Relaxed point defects in CdIn2SiAs4 (I-42m)

Each is one defect in a periodic cell, named by the atoms that it adds and removes. Nearby atoms may have rearranged, and its site needn't be the most stable one. Unless it was free, the lattice is the bulk crystal's, which may come from another functional.

In in place of one As atom (As23Cd6In13Si6, charge -2), loosely relaxed in r2SCAN:
48
Lattice="3.007 -9.0209 -5.7893 3.007 9.0209 -5.7893 9.0209 -3.007 5.7893" pbc="T T T"
Cd 5.987 -0.009 -11.506
In 6.025 -2.953 -8.691
As 7.397 -4.631 -7.175
As 10.657 -1.393 -7.2
As 4.642 4.671 -7.182
As 4.58 -1.417 -7.113
In 7.401 1.414 -7.058
Si 6.026 -5.986 -5.801
Cd 9.012 -2.975 -5.821
Si 11.986 -0.032 -5.817
Cd 3.085 3.027 -5.803
Si 5.994 5.987 -5.776
Si 5.954 -0.064 -5.686
As 7.431 -7.392 -4.527
As 4.626 -4.598 -4.513
As 10.668 -4.613 -4.458
As 13.392 -1.325 -4.471
As 4.675 7.397 -4.457
As 7.341 -1.462 -4.369
As 4.562 1.318 -4.36
As 10.667 1.374 -4.444
As 7.408 4.635 -4.439
In 6.013 -8.969 -2.903
In 3.033 -6.007 -2.918
In 9.013 -6.01 -2.946
In 12.077 -2.975 -2.901
In 9.028 -0.025 -2.937
In 6.017 2.988 -2.918
In 12.002 2.997 -2.873
In 9.025 6.005 -2.894
In 5.997 -3.096 -2.841
In 2.95 -0.021 -2.816
As 10.35 -7.666 -1.385
As 7.677 1.626 -1.379
As 7.717 -4.38 -1.323
As 4.38 -1.665 -1.325
As 10.446 -1.592 -1.346
As 1.589 1.642 -1.303
As 10.396 4.388 -1.334
Cd 11.956 -6.034 -0.059
Cd 6.047 -0.016 -0.055
Cd 6.076 -5.976 -0.027
Si 9.078 -2.979 -0.007
Si 9.027 3.012 -0.002
As 7.663 -1.638 1.333
As 10.418 1.638 1.337
As 10.388 -4.395 1.362
In 9.027 0.009 2.891

In in place of one As atom (As23Cd6In13Si6, charge -1, atomic moments summing to 0.5 μB), loosely relaxed in r2SCAN:
48
Lattice="3.007 -9.0209 -5.7893 3.007 9.0209 -5.7893 9.0209 -3.007 5.7893" pbc="T T T"
Cd 5.985 0.005 -11.51
In 6.026 -2.96 -8.689
As 7.393 -4.627 -7.168
As 10.687 -1.437 -7.19
As 4.605 4.687 -7.171
As 4.603 -1.393 -7.123
In 7.363 1.368 -7.099
Si 6.024 -5.988 -5.802
Cd 9.002 -2.982 -5.813
Si 12.009 -0.042 -5.834
Cd 3.064 3.02 -5.791
Si 5.973 6.013 -5.789
Si 5.936 -0.07 -5.642
As 7.449 -7.382 -4.538
As 4.632 -4.584 -4.525
As 10.677 -4.606 -4.468
As 10.635 1.331 -4.474
As 7.361 4.609 -4.466
As 7.344 -1.465 -4.36
As 13.399 -1.313 -4.438
As 4.682 7.425 -4.422
As 4.544 1.321 -4.347
In 9.041 -6.013 -2.961
In 6.115 -8.968 -2.887
In 3.032 -5.933 -2.914
In 12.064 -2.978 -2.899
In 9.015 -0.043 -2.911
In 5.996 2.976 -2.898
In 11.977 2.997 -2.91
In 5.988 -3.09 -2.844
In 2.936 -0.026 -2.808
As 10.363 -7.661 -1.386
As 7.727 -4.379 -1.356
As 7.677 1.63 -1.378
As 4.376 -1.662 -1.327
As 10.438 -1.607 -1.337
As 1.588 1.642 -1.301
As 10.407 4.386 -1.335
Cd 11.966 -6.017 -0.065
Cd 6.052 -0.019 -0.062
Cd 6.124 -5.93 0.009
Si 9.066 -2.987 0.001
Si 9.032 3.011 -0.003
As 7.659 -1.639 1.33
As 10.416 1.64 1.342
As 10.388 -4.399 1.357
In 6.031 -3.053 2.864
In 9.029 0.005 2.89

In in place of one Cd atom (As24Cd5In13Si6, charge +1), relaxed in r2SCAN:
48
Lattice="3.007 -9.0209 -5.7893 3.007 9.0209 -5.7893 9.0209 -3.007 5.7893" pbc="T T T"
In 5.986 -3.019 -8.664
As 7.369 -4.66 -7.136
As 4.636 -1.382 -7.125
As 10.64 -1.395 -7.138
As 7.389 1.377 -7.113
As 4.634 4.63 -7.137
Si 6.005 -6.021 -5.759
Cd 8.996 -3.019 -5.793
Si 6.011 -0.003 -5.772
As 10.663 1.356 -4.452
As 7.395 -7.401 -4.447
As 4.63 -4.637 -4.441
As 10.645 -4.637 -4.45
As 7.387 -1.383 -4.44
As 13.412 -1.39 -4.427
As 4.636 1.379 -4.44
As 7.371 4.647 -4.444
As 4.629 7.398 -4.426
In 6.021 -8.992 -2.868
In 3.034 -6.009 -2.875
In 9.015 -6.013 -2.894
In 6.016 -3.012 -2.886
In 12.014 -3.039 -2.872
In 3.017 -0.031 -2.916
In 9.024 -0.009 -2.902
In 6.011 3.005 -2.887
As 10.396 -7.647 -1.351
As 10.403 -1.629 -1.351
As 1.622 1.618 -1.368
As 7.674 1.651 -1.363
As 10.404 4.388 -1.374
As 7.644 -4.388 -1.346
As 4.391 -1.624 -1.346
Si 9.023 -9.03 -0.021
Cd 6.017 -6.009 0.002
Cd 12.023 -6.023 -0.006
Si 3.007 -2.998 -0.018
Si 9.027 -3.006 -0.007
Cd 6.029 0.019 -0.025
Cd 12.028 -0.012 -0.005
Si 9.03 3.014 0.025
In 12.024 6.008 -0.007
As 10.395 -4.389 1.331
As 7.644 -1.628 1.319
As 10.403 1.621 1.344
In 9.046 -6.034 2.873
In 6.004 -2.979 2.863
In 8.99 0.003 2.88

In in place of one Cd atom (As24Cd5In13Si6, charge -1), relaxed in r2SCAN:
48
Lattice="3.007 -9.0209 -5.7893 3.007 9.0209 -5.7893 9.0209 -3.007 5.7893" pbc="T T T"
In 8.836 -0.015 -8.832
In 5.992 2.848 -8.832
In 6.03 -3.017 -8.715
As 10.567 -1.282 -7.255
As 7.43 -4.613 -7.155
As 4.652 -1.366 -7.163
As 4.71 4.529 -7.22
As 7.379 1.378 -7.123
Si 6.041 -5.992 -5.845
Cd 9.065 -2.951 -5.836
Si 6.03 0.015 -5.775
Si 11.823 0.107 -5.811
Cd 3.035 3.023 -5.775
Si 6.129 5.806 -5.813
In 3.309 -8.693 -5.232
As 4.713 7.166 -4.58
As 7.354 -7.406 -4.485
As 4.627 -4.665 -4.495
As 10.637 -4.627 -4.463
As 7.399 -1.384 -4.452
As 13.148 -1.298 -4.541
As 4.626 1.344 -4.415
As 10.58 1.477 -4.389
As 7.498 4.545 -4.396
In 9.003 -6.029 -2.946
In 6.012 -3.034 -2.933
In 11.995 -2.998 -2.89
In 2.991 -0.068 -2.892
In 9.004 0.004 -2.882
In 6.031 2.971 -2.883
In 12.023 3.05 -2.781
In 9.06 5.988 -2.793
As 7.652 -4.39 -1.385
As 4.399 -1.701 -1.35
As 1.655 1.644 -1.411
As 10.337 -7.636 -1.349
As 10.391 -1.622 -1.316
As 7.667 1.639 -1.306
As 10.536 4.52 -1.145
Cd 6.029 -6.016 -0.032
Cd 12.023 -6.019 -0.045
Si 9.012 -3.014 0.007
Cd 5.998 -0.023 -0.003
Si 9.066 3.054 0.016
As 10.378 -4.42 1.337
As 7.61 -1.666 1.349
As 10.372 1.614 1.365
In 8.96 -0.018 2.896
